Relaxed structures: I-4 ZnIn2Se4(100) on Amm2 BaTiO3(100)

1 cell of ZnIn2Se4(100) on 4 of BaTiO3(100), with [010] along [010]; the film is strained by −0.6% and −1.6% in the plane and +1.4% along its normal. The learned potential PET-MAD placed the film on the substrate, for up to three pairs of terminations. DFT then relaxed up to 6 Å on each side of the interface, with the rest of the substrate held and the rest of the film rigid, and the same atoms of each slab alone.

The interface (20 Ba, 16 In, 60 O, 32 Se, 20 Ti and 8 Zn atoms), relaxed in r2SCAN+rVV10:
156
Lattice="-4.0028 4.0134 0 -8.0479 -8.0268 0 0 0 57.6" pbc="T T F"
O -7.891 -5.929 6.634
O -9.95 -3.867 6.636
O -5.936 -3.867 6.636
O -7.88 -1.916 6.634
O -3.867 -1.916 6.634
O -5.926 0.146 6.636
O -1.912 0.146 6.636
O -3.857 2.097 6.634
Ti -10.095 -2.063 6.755
Ti -6.081 -2.063 6.755
Ti -6.071 1.95 6.755
Ti -2.057 1.95 6.755
O -9.987 -5.959 8.634
Ba -12.043 -4.007 8.552
Ba -8.029 -4.007 8.552
O -9.976 -1.945 8.634
O -5.963 -1.945 8.634
Ba -8.018 0.006 8.552
Ba -4.005 0.006 8.552
O -5.952 2.068 8.634
Ti -6.096 -6.079 10.637
O -7.94 -5.962 10.621
O -9.984 -3.913 10.621
O -5.971 -3.913 10.621
Ti -6.086 -2.066 10.637
Ti -2.073 -2.066 10.637
O -7.929 -1.949 10.621
O -3.916 -1.949 10.621
O -5.96 0.1 10.621
O -1.947 0.1 10.621
Ti -2.062 1.947 10.637
O -3.906 2.064 10.621
Ba -8.043 -8.021 12.602
O -9.994 -5.965 12.602
O -5.981 -5.965 12.602
Ba -8.032 -4.008 12.602
Ba -4.019 -4.008 12.602
O -5.97 -1.952 12.602
O -1.957 -1.952 12.602
Ba -4.008 0.005 12.602
Ti -6.077 -6.061 14.588
O -7.961 -5.971 14.588
O -9.995 -3.932 14.588
O -5.982 -3.932 14.588
O -7.95 -1.958 14.588
Ti -6.067 -2.048 14.588
O -3.937 -1.958 14.588
Ti -2.053 -2.048 14.588
O -5.971 0.081 14.588
O -1.958 0.081 14.588
Ti -2.043 1.965 14.588
O -3.927 2.055 14.588
Ba -8.043 -8.021 16.573
O -9.994 -5.965 16.573
O -5.981 -5.965 16.573
Ba -8.032 -4.008 16.573
Ba -4.019 -4.008 16.573
O -5.97 -1.952 16.573
O -1.957 -1.952 16.573
Ba -4.008 0.005 16.573
Ti -6.077 -6.061 18.559
O -7.961 -5.971 18.559
O -9.995 -3.932 18.559
O -5.982 -3.932 18.559
O -7.95 -1.958 18.559
Ti -6.067 -2.048 18.559
O -3.937 -1.958 18.559
Ti -2.053 -2.048 18.559
O -5.971 0.081 18.559
O -1.958 0.081 18.559
Ti -2.043 1.965 18.559
O -3.927 2.055 18.559
Ba -8.042 -8.02 20.527
O -9.998 -5.968 20.521
Ba -8.029 -4.004 20.524
Ba -4.017 -4.006 20.526
O -9.984 -1.953 20.517
O -5.97 -1.952 20.52
O -1.96 -1.955 20.525
Ba -4.009 0.007 20.529
O -7.973 -5.974 22.54
O -10.001 -3.947 22.548
O -5.989 -3.948 22.548
O -7.965 -1.97 22.546
Ti -6.068 -6.047 22.575
Ti -6.053 -2.034 22.582
O -3.953 -1.967 22.556
Ti -2.046 -2.031 22.582
O -5.979 0.067 22.555
O -1.968 0.065 22.553
Ti -2.032 1.98 22.573
O -3.942 2.055 22.56
Ba -8.047 -8.014 24.442
O -9.963 -5.961 24.45
Ba -8.04 -4.011 24.427
Ba -8.031 -0.013 24.427
O -5.986 -5.967 24.458
O -5.985 -1.96 24.463
Ba -4.015 0.013 24.455
O -5.961 2.06 24.472
Se -3.612 -2.062 27.287
Se -3.309 2.084 27.32
In -5.446 2.088 28.651
Zn -2.072 1.981 29.29
In -5.017 -1.911 29.352
Se -9.631 -3.873 30.237
Se -5.559 -4.226 30.35
Se -1.778 -0.035 30.508
Se -5.571 0.208 30.602
In -11.652 -3.994 31.909
In -7.639 -3.998 31.909
Zn -7.634 -0.01 31.913
Se -3.62 -1.884 33.143
Se -3.503 1.818 33.268
Se -7.832 -1.903 33.423
Se -7.513 -6.009 33.544
Zn -9.633 -6.011 34.788
In -5.622 -1.992 34.788
In -5.604 2.021 34.799
Se -9.63 -3.9 36.046
Se -5.537 -4.19 36.169
Se -1.806 0.104 36.315
Se -5.49 0.011 36.436
In -11.647 -3.999 37.68
In -7.627 -3.999 37.691
Zn -7.61 0.009 37.68
Se -3.605 -1.894 38.938
Se -3.514 1.83 39.061
Se -7.832 -1.903 39.207
Se -7.513 -6.009 39.328
Zn -9.633 -6.011 40.572
In -5.622 -1.992 40.572
In -5.604 2.021 40.583
Se -9.63 -3.9 41.829
Se -5.537 -4.19 41.953
Se -1.806 0.104 42.099
Se -5.49 0.011 42.219
In -11.647 -3.999 43.464
In -7.627 -3.999 43.475
Zn -7.61 0.009 43.464
Se -3.605 -1.894 44.721
Se -3.514 1.83 44.845
Se -7.832 -1.903 44.99
Se -7.513 -6.009 45.111
Zn -9.657 -6.002 46.342
In -5.614 -2.018 46.354
In -5.605 2.004 46.365
Se -9.445 -3.948 47.659
Se -5.651 -4.183 47.763
Se -1.807 0.093 47.891
Se -5.492 0.004 48.009
In -7.556 -7.422 48.922
Zn -7.648 -0.491 49.009
In -7.548 -3.891 49.619
Se -7.558 -1.762 50.935
Se -7.753 -6.059 50.983

The strained slab of I-4 ZnIn2Se4(100) alone (16 In, 32 Se and 8 Zn atoms), relaxed in r2SCAN+rVV10:
56
Lattice="-4.0028 4.0134 0 -8.0479 -8.0268 0 0 0 38.4" pbc="T T F"
Se -3.67 -2.151 7.351
Se -3.371 2.069 7.394
In -5.504 2.09 8.69
Zn -2.12 1.962 9.335
In -5.029 -1.901 9.408
Se -9.644 -3.897 10.315
Se -5.561 -4.21 10.431
Se -1.796 -0.047 10.579
Se -5.563 0.204 10.673
In -11.669 -4.002 11.964
In -7.65 -4.008 11.972
Zn -7.627 -0.021 11.972
Se -3.625 -1.896 13.219
Se -3.512 1.815 13.342
Se -7.839 -1.912 13.488
Se -7.52 -6.019 13.609
Zn -9.64 -6.021 14.853
In -5.629 -2.002 14.853
In -5.612 2.011 14.864
Se -9.638 -3.91 16.111
Se -5.544 -4.199 16.234
Se -1.813 0.094 16.38
Se -5.497 0.001 16.501
In -11.654 -4.009 17.745
Zn -7.617 -0.001 17.745
In -7.634 -4.009 17.756
Se -3.612 -1.904 19.003
Se -3.522 1.821 19.126
Se -7.839 -1.912 19.272
Se -7.52 -6.019 19.393
Zn -9.64 -6.021 20.637
In -5.629 -2.002 20.637
In -5.612 2.011 20.648
Se -9.638 -3.91 21.895
Se -5.544 -4.199 22.018
Se -1.813 0.094 22.164
Se -5.497 0.001 22.285
In -11.654 -4.009 23.529
In -7.634 -4.009 23.54
Zn -7.617 -0.001 23.529
Se -3.612 -1.904 24.786
Se -3.522 1.821 24.91
Se -7.839 -1.912 25.055
Se -7.52 -6.019 25.176
Zn -9.664 -6.012 26.407
In -5.621 -2.028 26.419
In -5.612 1.994 26.43
Se -9.452 -3.958 27.725
Se -5.658 -4.193 27.828
Se -1.815 0.084 27.956
Se -5.499 -0.006 28.075
In -7.563 -7.432 28.987
Zn -7.655 -0.501 29.074
In -7.555 -3.901 29.684
Se -7.76 -6.069 31.049
Se -7.565 -1.772 31
